Relaxed structures: Fm-3m LaS(100) on P63/mmc Hf2S(0001)

3 cells of LaS(100) on 5 of Hf2S(0001), with [001] along [1-100]; the film is strained by −0.6% and −4.4% in the plane and +0.9% along its normal. The learned potential PET-MAD placed the film on the substrate, for up to three pairs of terminations. DFT then relaxed up to 6 Å on each side of the interface, with the rest of the substrate held and the rest of the film rigid, and the same atoms of each slab alone.

The interface (20 Hf, 12 La and 22 S atoms), relaxed in r2SCAN+rVV10:
54
Lattice="0 5.8296 0 -8.4144 -2.9148 0 0 0 35.84" pbc="T T F"
Hf -6.731 -1.942 7.06
Hf -5.048 0.972 7.06
Hf -1.683 0.972 7.06
Hf -3.366 3.887 7.06
Hf 0 3.887 7.06
Hf -8.412 -0.972 9.364
Hf -5.046 -0.972 9.364
Hf -6.729 1.942 9.364
Hf -3.363 1.942 9.364
Hf -1.68 4.857 9.364
S -6.732 -0.002 11.13
S -3.366 -0.002 11.13
S -5.049 2.913 11.13
S -1.683 2.913 11.13
S 0 5.828 11.13
Hf -8.413 -0.973 12.911
Hf -5.048 -0.971 12.907
Hf -6.729 1.943 12.911
Hf -3.365 1.935 12.908
Hf -1.682 4.859 12.906
Hf -3.367 3.864 15.245
Hf -6.722 -1.943 15.263
Hf -5.051 0.966 15.272
Hf -1.684 0.967 15.271
Hf -0.011 3.888 15.26
S -3.368 -0.062 16.871
S -6.773 0.011 16.924
S -8.379 2.925 16.919
S -5.027 2.903 16.961
S -1.704 2.905 16.96
La -3.353 1.577 19.072
La -6.168 -1.503 19.201
La -0.532 4.321 19.2
S -3.35 4.439 19.944
S -6.145 1.44 19.957
S -0.557 1.438 19.956
S -6.156 -1.458 22.613
S -3.351 1.472 22.628
S -0.545 4.372 22.612
La -6.154 1.458 22.8
La -0.548 1.458 22.799
La -3.35 4.384 22.788
La -6.155 -1.453 25.696
S -6.157 1.461 25.69
La -3.35 1.462 25.696
S -0.547 1.461 25.69
S -3.352 4.376 25.69
La -0.546 4.377 25.696
La -6.157 1.462 28.522
La -0.548 1.462 28.522
La -3.352 4.377 28.522
S -6.157 -1.453 28.788
S -3.352 1.462 28.788
S -0.547 4.377 28.788

The strained slab of Fm-3m LaS(100) alone (12 La and 12 S atoms), relaxed in r2SCAN+rVV10:
24
Lattice="0 5.8296 0 -8.4144 -2.9148 0 0 0 22.4" pbc="T T F"
S -6.154 1.452 6.632
S -0.545 1.452 6.632
S -3.35 4.367 6.632
La -6.154 -1.463 6.897
La -3.35 1.452 6.897
La -0.545 4.367 6.897
S -6.154 -1.464 9.74
La -6.154 1.451 9.678
S -3.349 1.451 9.74
La -0.545 1.451 9.678
La -3.349 4.366 9.678
S -0.545 4.366 9.74
La -6.153 -1.465 12.668
S -6.154 1.449 12.663
La -3.348 1.45 12.668
S -0.545 1.449 12.663
S -3.35 4.364 12.663
La -0.543 4.364 12.668
La -6.155 1.45 15.494
La -0.545 1.45 15.494
La -3.35 4.365 15.494
S -6.154 -1.465 15.76
S -3.35 1.45 15.76
S -0.545 4.365 15.76

The interface (20 Hf, 12 La and 22 S atoms), relaxed in r2SCAN+rVV10:
54
Lattice="0 5.8296 0 -8.4144 -2.9148 0 0 0 35.84" pbc="T T F"
S -6.734 -0.004 7.08
S -3.368 -0.004 7.08
S -5.051 2.911 7.08
S -1.685 2.911 7.08
S -0.002 5.826 7.08
Hf -5.048 -0.974 8.614
Hf -6.731 1.94 8.614
Hf -3.365 1.94 8.614
Hf 0.001 1.941 8.614
Hf -1.682 4.855 8.614
Hf -6.732 -1.944 11.024
Hf -5.049 0.971 11.024
Hf -1.683 0.971 11.024
Hf -3.366 3.886 11.024
Hf 0 3.886 11.024
S -3.353 0.008 12.743
S -5.059 2.922 12.745
S -6.774 0.021 12.812
S -8.412 2.864 12.799
S -1.637 2.937 12.812
Hf -6.763 -1.963 14.491
Hf -5.045 1.012 14.477
Hf -1.647 0.951 14.487
Hf -3.369 3.929 14.474
Hf -8.413 0.95 14.736
Hf -5.193 -0.906 16.667
Hf -3.207 2.008 16.662
Hf -8.41 -1.303 17.139
Hf -6.367 2.068 17.076
Hf -2.037 4.974 17.067
La -5.596 -1.073 19.66
La -2.827 1.843 19.651
S -0.005 1.777 19.821
S -5.66 1.852 19.762
La -0.001 4.675 19.79
S -2.759 4.765 19.756
S -5.611 -1.077 22.643
S -2.805 1.835 22.637
La -5.613 1.836 22.699
La -0.001 1.831 22.716
S -0.001 4.75 22.712
La -2.803 4.751 22.698
La -5.611 -1.079 25.644
S -5.613 1.835 25.638
La -2.807 1.835 25.644
S -0.003 1.835 25.638
S -2.808 4.75 25.638
La -0.002 4.75 25.644
La -5.613 1.836 28.469
La -0.004 1.836 28.469
La -2.809 4.751 28.469
S -5.613 -1.079 28.736
S -2.808 1.836 28.736
S -0.003 4.751 28.736
